Relaxed structures from a DFT study of these cases:
- pseudomorphic Os on bare MgO(100)
- Os (P63/mmc)

They can include metastable forms and reference structures, such as a clean host or a free molecule. Learned potentials proposed many of the starting structures, and made any amorphous part.

Whole layers (Mg3O3Os, net moment 1.3 μB), relaxed in r2SCAN+rVV10 with the first 2 atoms held:
7
Lattice="2.9664 0 0 0 2.9664 0 0 0 26.2" pbc="T T F"
O 0 0 2
Mg 1.483 1.483 2.04
Mg 0 0 4.107
O 1.483 1.483 4.133
O 0 0 6.171
Mg 1.483 1.483 6.308
Os 0 0 8.255

Whole layers (Mg3O3Os, net moment 2.7 μB), relaxed in r2SCAN+rVV10 with the first 2 atoms held:
7
Lattice="2.9664 0 0 0 2.9664 0 0 0 26.2" pbc="T T F"
O 0 0 2
Mg 1.483 1.483 2.04
Mg 0 0 4.12
O 1.483 1.483 4.122
O 0 0 6.233
Mg 1.483 1.483 6.214
Os 1.483 1.483 9.58

Whole layers (Mg3O3Os, net moment 2.9 μB), relaxed in r2SCAN+rVV10 with the first 2 atoms held:
7
Lattice="2.9664 0 0 0 2.9664 0 0 0 26.2" pbc="T T F"
O 0 0 2
Mg 1.483 1.483 2.04
Mg 0 0 4.117
O 1.483 1.483 4.126
O 0 0 6.221
Mg 1.483 1.483 6.236
Os 1.483 0 8.815

Whole layers (Mg3O3Os, net moment 0.8 μB), relaxed in PBEsol with the first 2 atoms held:
7
Lattice="2.9664 0 0 0 2.9664 0 0 0 26.2" pbc="T T F"
O 0 0 2
Mg 1.483 1.483 2.04
Mg 0 0 4.12
O 1.483 1.483 4.149
O 0 0 6.201
Mg 1.483 1.483 6.351
Os 0 0 8.264

Whole layers (Mg3O3Os, net moment 0.9 μB), relaxed in rev-vdW-DF2 with the first 2 atoms held:
7
Lattice="2.9664 0 0 0 2.9664 0 0 0 26.2" pbc="T T F"
O 0 0 2
Mg 1.483 1.483 2.04
Mg 0 0 4.137
O 1.483 1.483 4.164
O 0 0 6.233
Mg 1.483 1.483 6.377
Os 0 0 8.335

Whole layers (Mg3O3Os2, net moment 1 μB), relaxed in r2SCAN+rVV10 with the first 2 atoms held:
8
Lattice="2.9664 0 0 0 2.9664 0 0 0 26.2" pbc="T T F"
O 0 0 2
Mg 1.483 1.483 2.04
Mg 0 0 4.109
O 1.483 1.483 4.13
O 0 0 6.181
Mg 1.483 1.483 6.282
Os 0 0 8.4
Os 1.483 1.483 9.864

Whole layers (Mg3O3Os2, net moment 1.2 μB), relaxed in r2SCAN+rVV10 with the first 2 atoms held:
8
Lattice="2.9664 0 0 0 2.9664 0 0 0 26.2" pbc="T T F"
O 0 0 2
Mg 1.483 1.483 2.04
Mg 0 0 4.116
O 1.483 1.483 4.125
O 0 0 6.225
Mg 1.483 1.483 6.233
Os 1.483 0 8.992
Os 0 1.483 10.331

Whole layers (Mg3O3Os2, net moment 1.3 μB), relaxed in r2SCAN+rVV10 with the first 2 atoms held:
8
Lattice="2.9664 0 0 0 2.9664 0 0 0 26.2" pbc="T T F"
O 0 0 2
Mg 1.483 1.483 2.04
Mg 0 0 4.119
O 1.483 1.483 4.123
O 0 0 6.231
Mg 1.483 1.483 6.221
Os 1.483 1.483 9.405
Os 0 0 10.727

Whole layers (Mg3O3Os2, net moment 0.4 μB), relaxed in PBEsol with the first 2 atoms held:
8
Lattice="2.9664 0 0 0 2.9664 0 0 0 26.2" pbc="T T F"
O 0 0 2
Mg 1.483 1.483 2.04
Mg 0 0 4.122
O 1.483 1.483 4.144
O 0 0 6.209
Mg 1.483 1.483 6.314
Os 0 0 8.425
Os 1.483 1.483 9.879

Whole layers (Mg3O3Os2, net moment 0.2 μB), relaxed in rev-vdW-DF2 with the first 2 atoms held:
8
Lattice="2.9664 0 0 0 2.9664 0 0 0 26.2" pbc="T T F"
O 0 0 2
Mg 1.483 1.483 2.04
Mg 0 0 4.14
O 1.483 1.483 4.162
O 0 0 6.245
Mg 1.483 1.483 6.344
Os 0 0 8.498
Os 1.483 1.483 9.978

Whole layers (Mg3O3Os3, net moment 1.2 μB), relaxed in r2SCAN+rVV10 with the first 2 atoms held:
9
Lattice="2.9664 0 0 0 2.9664 0 0 0 26.2" pbc="T T F"
O 0 0 2
Mg 1.483 1.483 2.04
Mg 0 0 4.108
O 1.483 1.483 4.13
O 0 0 6.171
Mg 1.483 1.483 6.291
Os 0 0 8.328
Os 1.483 1.483 9.951
Os 0 0 11.523

Whole layers (Mg3O3Os3, net moment 2 μB), relaxed in r2SCAN+rVV10 with the first 2 atoms held:
9
Lattice="2.9664 0 0 0 2.9664 0 0 0 26.2" pbc="T T F"
O 0 0 2
Mg 1.483 1.483 2.04
Mg 0 0 4.117
O 1.483 1.483 4.126
O 0 0 6.226
Mg 1.483 1.483 6.238
Os 1.483 0 8.873
Os 0 1.483 10.465
Os 1.483 0 12.03

Whole layers (Mg3O3Os3, net moment 2.1 μB), relaxed in r2SCAN+rVV10 with the first 2 atoms held:
9
Lattice="2.9664 0 0 0 2.9664 0 0 0 26.2" pbc="T T F"
O 0 0 2
Mg 1.483 1.483 2.04
Mg 0 0 4.119
O 1.483 1.483 4.123
O 0 0 6.231
Mg 1.483 1.483 6.218
Os 1.483 1.483 9.475
Os 0 0 11.036
Os 1.483 1.483 12.608

Whole layers (Mg3O3Os3, net moment 1 μB), relaxed in PBEsol with the first 2 atoms held:
9
Lattice="2.9664 0 0 0 2.9664 0 0 0 26.2" pbc="T T F"
O 0 0 2
Mg 1.483 1.483 2.04
Mg 0 0 4.122
O 1.483 1.483 4.145
O 0 0 6.201
Mg 1.483 1.483 6.33
Os 0 0 8.348
Os 1.483 1.483 9.975
Os 0 0 11.54

Whole layers (Mg3O3Os3, net moment 1 μB), relaxed in rev-vdW-DF2 with the first 2 atoms held:
9
Lattice="2.9664 0 0 0 2.9664 0 0 0 26.2" pbc="T T F"
O 0 0 2
Mg 1.483 1.483 2.04
Mg 0 0 4.14
O 1.483 1.483 4.162
O 0 0 6.235
Mg 1.483 1.483 6.359
Os 0 0 8.418
Os 1.483 1.483 10.075
Os 0 0 11.683
